Relaxed structures: Fm-3m Pd(100) on Fm-3m NaI(100)

13 cells of Pd(100) on 5 of NaI(100), with [05-1] along [01-3]; the film is strained by +1.5% and +1.5% in the plane and −2.4% along its normal. The learned potential PET-MAD placed the film on the substrate, for up to three pairs of terminations. DFT then relaxed up to 6 Å on each side of the interface, with the rest of the substrate held and the rest of the film rigid, and the same atoms of each slab alone.

The interface (I30Na30Pd78), relaxed in r2SCAN+rVV10:
138
Lattice="4.512 9.0239 0 -9.0239 4.512 0 0 0 40.96" pbc="T T F"
I -9.018 4.511 6.546
I -4.506 4.511 6.546
I 0.006 4.511 6.546
I -4.506 9.023 6.546
I 0.006 9.023 6.546
Na -2.249 2.256 6.719
Na -6.761 6.768 6.719
Na -2.249 6.768 6.719
Na 2.263 6.768 6.719
Na -2.249 11.28 6.719
I -2.253 2.257 9.822
Na -9.012 4.517 9.756
Na -4.5 4.517 9.756
Na 0.012 4.517 9.756
I -6.765 6.769 9.822
I -2.253 6.769 9.822
I 2.259 6.769 9.822
Na -4.5 9.028 9.756
Na 0.012 9.029 9.756
I -2.253 11.281 9.822
I 0 0 12.979
Na -2.256 2.256 12.979
I -4.512 4.512 12.979
I 0 4.512 12.979
Na -6.768 6.768 12.979
Na -2.256 6.768 12.979
Na 2.256 6.768 12.979
I -4.512 9.024 12.979
I 0 9.024 12.979
Na -2.256 11.28 12.979
Na 0 0 16.169
I -2.256 2.256 16.169
Na -4.512 4.512 16.169
Na 0 4.512 16.169
I -6.768 6.768 16.169
I -2.256 6.768 16.169
I 2.256 6.768 16.169
Na -4.512 9.024 16.169
Na 0 9.024 16.169
I -2.256 11.28 16.169
I -0.002 4.499 19.335
Na -2.269 6.761 19.314
Na 2.24 6.785 19.315
I -4.529 9.027 19.323
I -0.025 9.047 19.328
I 0.007 0.026 19.39
Na -2.272 2.263 19.378
I -4.553 4.501 19.388
Na -6.773 6.775 19.379
Na -2.285 11.283 19.378
I -2.346 6.66 22.439
I 2.316 6.886 22.441
Na 0.117 4.571 22.477
Na -4.529 9.01 22.451
Na -0.156 8.992 22.46
Na 0.016 0.161 22.597
I -2.298 2.286 22.631
Na -4.617 4.391 22.595
I -6.708 6.802 22.746
I -2.389 11.258 22.711
Pd -1.64 1.023 24.977
Pd 0.731 2.501 24.961
Pd -3.009 3.574 24.979
Pd -6.838 4.557 24.969
Pd -4.396 5.978 25.031
Pd 1.778 6.262 24.969
Pd -1.926 7.378 24.966
Pd -5.795 8.39 25.007
Pd -3.372 9.759 25.008
Pd -0.867 11.131 24.96
Pd -4.768 12.162 25.038
Pd -0.623 4.928 25.131
Pd 0.48 8.704 25.141
Pd 0.27 0.565 26.916
Pd -1.096 2.966 26.919
Pd -4.922 4.041 26.915
Pd 1.319 4.395 26.939
Pd -2.534 5.44 26.944
Pd -6.334 6.455 26.904
Pd -3.874 7.885 26.927
Pd 2.391 8.193 26.948
Pd -1.465 9.236 26.939
Pd -5.293 10.256 26.928
Pd 0.957 10.666 26.921
Pd -2.829 11.691 26.904
Pd -0.071 6.814 26.977
Pd -1.631 1.093 28.822
Pd 0.802 2.468 28.82
Pd -3.022 3.514 28.82
Pd -6.838 4.56 28.816
Pd -0.598 4.898 28.815
Pd -4.418 5.953 28.815
Pd 1.847 6.294 28.84
Pd -1.989 7.336 28.84
Pd -5.802 8.368 28.817
Pd 0.455 8.733 28.815
Pd -3.364 9.775 28.816
Pd -0.944 11.163 28.82
Pd -4.747 12.19 28.815
Pd 0.276 0.568 30.704
Pd -1.112 2.998 30.704
Pd -4.93 4.039 30.704
Pd 1.318 4.386 30.704
Pd -2.5 5.427 30.704
Pd -6.318 6.468 30.704
Pd -0.071 6.815 30.704
Pd -3.888 7.857 30.704
Pd 2.359 8.204 30.704
Pd -1.459 9.245 30.704
Pd -5.277 10.286 30.704
Pd 0.971 10.633 30.704
Pd -2.847 11.674 30.704
Pd -1.633 1.089 32.585
Pd 0.797 2.477 32.585
Pd -3.021 3.518 32.585
Pd -6.839 4.559 32.585
Pd -0.591 4.906 32.585
Pd -4.409 5.948 32.585
Pd 1.838 6.295 32.585
Pd -1.98 7.336 32.585
Pd -5.798 8.377 32.585
Pd 0.45 8.724 32.585
Pd -3.368 9.765 32.585
Pd -0.938 11.154 32.585
Pd -4.756 12.195 32.585
Pd 0.275 0.568 34.456
Pd -1.113 2.998 34.456
Pd -4.931 4.039 34.456
Pd 1.317 4.386 34.456
Pd -2.501 5.427 34.456
Pd -6.319 6.468 34.456
Pd -0.072 6.815 34.456
Pd -3.889 7.856 34.456
Pd 2.358 8.204 34.456
Pd -1.46 9.245 34.456
Pd -5.278 10.286 34.456
Pd 0.969 10.633 34.456
Pd -2.848 11.674 34.456

The strained slab of Fm-3m Pd(100) alone (Pd78), relaxed in r2SCAN+rVV10:
78
Lattice="4.512 9.0239 0 -9.0239 4.512 0 0 0 22.4" pbc="T T F"
Pd -1.627 1.086 6.506
Pd 0.801 2.475 6.505
Pd -3.016 3.517 6.506
Pd -6.834 4.556 6.505
Pd -0.586 4.905 6.508
Pd -4.405 5.946 6.506
Pd 1.846 6.291 6.509
Pd -1.977 7.337 6.508
Pd -5.793 8.374 6.507
Pd 0.454 8.724 6.507
Pd -3.365 9.767 6.51
Pd -0.935 11.156 6.508
Pd -4.75 12.194 6.508
Pd 0.281 0.567 8.379
Pd -1.108 2.994 8.379
Pd -4.923 4.037 8.379
Pd 1.323 4.381 8.379
Pd -2.496 5.425 8.38
Pd -6.314 6.464 8.378
Pd -0.066 6.814 8.376
Pd -3.886 7.853 8.38
Pd 2.365 8.201 8.378
Pd -1.455 9.245 8.38
Pd -5.271 10.283 8.381
Pd 0.976 10.631 8.378
Pd -2.843 11.675 8.381
Pd -1.629 1.084 10.261
Pd 0.8 2.473 10.261
Pd -3.016 3.514 10.261
Pd -6.834 4.556 10.261
Pd -0.588 4.903 10.261
Pd -4.405 5.943 10.262
Pd 1.842 6.291 10.26
Pd -1.974 7.333 10.261
Pd -5.794 8.372 10.262
Pd 0.453 8.719 10.259
Pd -3.364 9.761 10.261
Pd -0.934 11.15 10.26
Pd -4.751 12.191 10.261
Pd 0.281 0.563 12.143
Pd -1.107 2.992 12.143
Pd -4.925 4.033 12.143
Pd 1.322 4.38 12.143
Pd -2.495 5.422 12.143
Pd -6.313 6.463 12.143
Pd -0.066 6.81 12.143
Pd -3.884 7.851 12.143
Pd 2.364 8.198 12.143
Pd -1.454 9.239 12.143
Pd -5.272 10.281 12.143
Pd 0.975 10.628 12.143
Pd -2.842 11.669 12.143
Pd -1.628 1.083 14.024
Pd 0.802 2.471 14.024
Pd -3.016 3.513 14.024
Pd -6.834 4.554 14.024
Pd -0.587 4.901 14.024
Pd -4.404 5.942 14.024
Pd 1.843 6.289 14.024
Pd -1.975 7.331 14.024
Pd -5.793 8.372 14.024
Pd 0.455 8.719 14.024
Pd -3.363 9.76 14.024
Pd -0.934 11.148 14.024
Pd -4.751 12.19 14.024
Pd 0.28 0.563 15.895
Pd -1.108 2.992 15.895
Pd -4.926 4.033 15.895
Pd 1.321 4.381 15.895
Pd -2.496 5.422 15.895
Pd -6.314 6.463 15.895
Pd -0.067 6.81 15.895
Pd -3.885 7.851 15.895
Pd 2.363 8.198 15.895
Pd -1.455 9.239 15.895
Pd -5.273 10.281 15.895
Pd 0.974 10.628 15.895
Pd -2.844 11.669 15.895
